Relaxed structures from a DFT study of these cases:
- N in place of one Al atom in the top plane of the Al(111) surface
- N in place of one Al atom 2.4 Å below the Al(111) surface
- N in place of one Al atom 4.7 Å below the Al(111) surface

They can include metastable forms, forms that only their symmetry keeps from distorting, and reference structures, such as a clean host or a free molecule. Many lattices were held, and may come from another functional. Learned potentials proposed many of the starting structures, and made any amorphous part.

A slab (41 Al and 1 N atoms), relaxed in rev-vdW-DF2 with the first 14 atoms held:
42
Lattice="7.553 0 0 -3.7765 6.5411 0 0 0 25.2" pbc="T T F"
Al 4.316 0.623 5.5
Al -0.54 1.557 5.5
Al 2.158 2.492 5.5
Al 4.856 3.426 5.5
Al 0 4.361 5.5
Al 2.697 5.295 5.5
Al -2.158 6.23 5.5
Al 5.935 0.311 7.831
Al 1.079 1.246 7.831
Al 3.776 2.18 7.831
Al -1.079 3.115 7.831
Al 1.618 4.049 7.831
Al 4.316 4.984 7.831
Al -0.54 5.918 7.831
Al 0.006 0.005 10.121
Al 2.699 0.928 10.129
Al 5.399 1.88 10.137
Al 0.551 2.819 10.127
Al 3.246 3.726 10.125
Al -1.613 4.672 10.139
Al 1.082 5.61 10.136
Al 4.331 0.637 12.481
Al -0.489 1.562 12.456
Al 2.184 2.456 12.495
Al 4.857 3.443 12.531
Al 0.006 4.388 12.482
Al 2.72 5.261 12.451
Al -2.178 6.217 12.533
Al 6.025 0.292 14.737
Al -1.043 3.139 14.79
Al 1.664 4.099 14.757
Al 3.787 2.123 14.875
Al -0.547 5.942 14.864
Al 1.043 1.265 15.073
Al 4.362 4.96 15.119
N 0.941 1.473 17.063
Al 6.596 1.56 17.143
Al 1.231 5.948 17.168
Al 2.643 0.703 17.306
Al 1.371 3.314 17.313
Al -1.21 4.446 17.276
Al 4.072 3.134 17.397

A slab (41 Al and 1 N atoms), relaxed in rev-vdW-DF2 with the first 14 atoms held:
42
Lattice="7.553 0 0 -3.7765 6.5411 0 0 0 25.2" pbc="T T F"
Al 4.316 0.623 5.5
Al -0.54 1.557 5.5
Al 2.158 2.492 5.5
Al 4.856 3.426 5.5
Al 0 4.361 5.5
Al 2.697 5.295 5.5
Al -2.158 6.23 5.5
Al 5.935 0.311 7.831
Al 1.079 1.246 7.831
Al 3.776 2.18 7.831
Al -1.079 3.115 7.831
Al 1.618 4.049 7.831
Al 4.316 4.984 7.831
Al -0.54 5.918 7.831
Al 0 0.002 10.129
Al 2.697 0.946 10.136
Al 5.386 1.867 10.138
Al 0.542 2.813 10.126
Al 3.245 3.736 10.136
Al -1.614 4.67 10.126
Al 1.072 5.607 10.126
Al 4.334 0.627 12.53
Al -0.565 1.59 12.51
Al 2.147 2.479 12.532
Al 4.845 3.451 12.533
Al -0.001 4.365 12.477
Al 2.686 5.261 12.511
Al -2.122 6.244 12.513
Al 5.859 0.325 14.89
Al 1.13 1.303 14.904
Al -1.106 3.152 14.908
Al 1.599 4.008 14.91
Al 4.343 4.918 14.906
Al -0.496 5.927 14.91
Al 3.779 2.185 15.004
N 7.548 0.005 15.564
Al 0.426 2.799 17.349
Al 1.155 5.513 17.349
Al 2.61 1.033 17.381
Al 5.374 1.744 17.374
Al 3.37 3.781 17.383
Al -1.562 4.787 17.352

A slab (41 Al and 1 N atoms), relaxed in rev-vdW-DF2 with the first 14 atoms held:
42
Lattice="7.553 0 0 -3.7765 6.5411 0 0 0 25.2" pbc="T T F"
Al 4.316 0.623 5.5
Al -0.54 1.557 5.5
Al 2.158 2.492 5.5
Al 4.856 3.426 5.5
Al 0 4.361 5.5
Al 2.697 5.295 5.5
Al -2.158 6.23 5.5
Al 5.935 0.311 7.831
Al 1.079 1.246 7.831
Al 3.776 2.18 7.831
Al -1.079 3.115 7.831
Al 1.618 4.049 7.831
Al 4.316 4.984 7.831
Al -0.54 5.918 7.831
Al 2.691 0.943 10.143
Al 5.392 1.877 10.132
Al 0.553 2.796 10.126
Al 3.24 3.74 10.143
Al -1.623 4.678 10.141
Al 1.078 5.616 10.121
Al 3.775 6.529 10.143
Al 4.331 0.627 12.515
Al -0.518 1.562 12.496
Al 4.87 3.466 12.541
Al 0.036 4.36 12.518
Al -2.144 6.242 12.518
Al 2.156 2.529 12.591
Al 2.678 5.287 12.566
Al -0.983 3.107 14.834
Al 5.91 0.351 14.897
Al 1.15 1.235 14.924
Al 3.786 2.263 14.947
Al 4.166 5.02 14.895
Al -0.475 5.873 14.856
N -0.289 4.392 16.164
Al 0.533 2.805 17.219
Al 3.219 3.727 17.23
Al 1.118 5.568 17.152
Al 0.005 0.023 17.283
Al 2.727 0.966 17.338
Al 5.37 1.857 17.375
Al -1.729 4.693 17.486

A slab (41 Al and 1 N atoms), relaxed in rev-vdW-DF2 with the first 14 atoms held:
42
Lattice="7.553 0 0 -3.7765 6.5411 0 0 0 25.2" pbc="T T F"
Al 4.316 0.623 5.5
Al -0.54 1.557 5.5
Al 2.158 2.492 5.5
Al 4.856 3.426 5.5
Al 0 4.361 5.5
Al 2.697 5.295 5.5
Al -2.158 6.23 5.5
Al 5.935 0.311 7.831
Al 1.079 1.246 7.831
Al 3.776 2.18 7.831
Al -1.079 3.115 7.831
Al 1.618 4.049 7.831
Al 4.316 4.984 7.831
Al -0.54 5.918 7.831
Al 2.674 0.942 10.095
Al 5.419 1.887 10.104
Al 0.541 2.787 10.106
Al 3.261 3.738 10.119
Al -1.606 4.676 10.141
Al 1.089 5.573 10.128
Al 3.767 6.529 10.133
Al 4.241 0.858 12.369
Al -0.499 1.627 12.492
Al 2.127 2.605 12.537
Al 4.873 3.531 12.524
Al -2.2 6.303 12.452
Al 0.021 4.441 12.601
Al 2.651 5.342 12.616
N 0.924 5.999 13.617
Al -1.036 3.116 14.836
Al 5.948 0.313 14.911
Al 1.192 1.333 14.853
Al 3.742 2.445 14.892
Al 4.334 5.108 14.87
Al -0.506 5.893 14.975
Al 0.626 2.89 17.153
Al 3.267 3.848 17.247
Al 0.036 0.073 17.3
Al 2.756 1.001 17.29
Al 5.443 1.918 17.262
Al 1.107 5.667 17.314
Al -1.54 4.705 17.356

A slab (41 Al and 1 N atoms), relaxed in rev-vdW-DF2 with the first 14 atoms held:
42
Lattice="7.553 0 0 -3.7765 6.5411 0 0 0 25.2" pbc="T T F"
Al 4.316 0.623 5.5
Al -0.54 1.557 5.5
Al 2.158 2.492 5.5
Al 4.856 3.426 5.5
Al 0 4.361 5.5
Al 2.697 5.295 5.5
Al -2.158 6.23 5.5
Al 5.935 0.311 7.831
Al 1.079 1.246 7.831
Al 3.776 2.18 7.831
Al -1.079 3.115 7.831
Al 1.618 4.049 7.831
Al 4.316 4.984 7.831
Al -0.54 5.918 7.831
Al 7.544 0 10.128
Al 2.697 0.931 10.141
Al 5.398 1.873 10.134
Al 0.537 2.791 10.131
Al 3.235 3.726 10.12
Al -1.637 4.684 10.136
Al 1.066 5.598 10.143
Al 4.303 0.646 12.504
Al -0.553 1.551 12.5
Al 2.136 2.47 12.526
Al 4.88 3.441 12.528
Al 0.001 4.342 12.483
Al 2.695 5.326 12.508
Al -2.174 6.23 12.542
Al 1.534 4.102 14.846
Al 5.911 0.351 14.925
Al 1.05 1.246 14.92
Al 3.8 2.128 14.86
Al -1.03 3.12 14.906
Al 4.392 5.073 14.899
Al -0.485 5.93 14.946
N 3.224 3.768 15.61
Al 7.477 0.053 17.316
Al 2.742 0.852 17.287
Al 5.457 1.938 17.275
Al -1.436 4.692 17.292
Al 0.639 2.772 17.358
Al 3.304 3.817 17.519

A slab (41 Al and 1 N atoms), relaxed in rev-vdW-DF2 with the first 14 atoms held:
42
Lattice="7.553 0 0 -3.7765 6.5411 0 0 0 25.2" pbc="T T F"
Al 4.316 0.623 5.5
Al -0.54 1.557 5.5
Al 2.158 2.492 5.5
Al 4.856 3.426 5.5
Al 0 4.361 5.5
Al 2.697 5.295 5.5
Al -2.158 6.23 5.5
Al 5.935 0.311 7.831
Al 1.079 1.246 7.831
Al 3.776 2.18 7.831
Al -1.079 3.115 7.831
Al 1.618 4.049 7.831
Al 4.316 4.984 7.831
Al -0.54 5.918 7.831
Al 2.711 0.927 10.149
Al 5.375 1.849 10.106
Al 0.538 2.802 10.099
Al 3.222 3.737 10.1
Al -1.61 4.664 10.116
Al 1.068 5.625 10.129
Al 3.771 6.532 10.108
Al 4.816 3.416 12.441
Al -0.555 1.526 12.465
Al 2.116 2.462 12.487
Al 0.065 4.46 12.459
Al 2.703 5.289 12.479
Al -2.095 6.215 12.485
N 5.553 2.081 13.729
Al 5.84 0.303 14.734
Al 3.775 2.125 14.74
Al 1.081 1.2 14.849
Al 1.61 4.014 14.815
Al 4.285 5.007 14.836
Al -0.546 5.927 14.77
Al -1.009 3.209 14.966
Al 2.571 0.797 17.25
Al 3.144 3.574 17.177
Al 0.975 5.479 17.212
Al 3.614 6.444 17.204
Al 5.266 1.743 17.274
Al 0.4 2.672 17.313
Al -1.752 4.533 17.308

A slab (41 Al and 1 N atoms), relaxed in rev-vdW-DF2 with the first 14 atoms held:
42
Lattice="7.553 0 0 -3.7765 6.5411 0 0 0 25.2" pbc="T T F"
Al 4.316 0.623 5.5
Al -0.54 1.557 5.5
Al 2.158 2.492 5.5
Al 4.856 3.426 5.5
Al 0 4.361 5.5
Al 2.697 5.295 5.5
Al -2.158 6.23 5.5
Al 5.935 0.311 7.831
Al 1.079 1.246 7.831
Al 3.776 2.18 7.831
Al -1.079 3.115 7.831
Al 1.618 4.049 7.831
Al 4.316 4.984 7.831
Al -0.54 5.918 7.831
Al -0.007 0.057 10.111
Al 0.471 2.827 10.084
Al 3.183 3.887 10.057
Al -1.6 4.714 10.113
Al 1.051 5.655 10.143
Al 2.711 0.974 10.218
Al 5.324 1.862 10.227
N 3.623 2.471 11.303
Al -0.522 1.616 12.53
Al 0.04 4.425 12.506
Al 2.603 5.482 12.536
Al -2.18 6.192 12.507
Al 2.144 2.454 12.602
Al 4.872 3.384 12.555
Al -0.512 5.964 14.747
Al 5.918 0.372 14.819
Al 3.78 2.194 14.844
Al -1.046 3.143 14.828
Al 1.64 4.095 14.808
Al 4.302 5.015 14.803
Al 1.06 1.242 14.858
Al -1.619 4.715 17.144
Al 7.515 0 17.225
Al 2.665 0.94 17.206
Al 5.408 1.921 17.214
Al 0.555 2.845 17.219
Al 3.255 3.751 17.177
Al 1.077 5.617 17.199
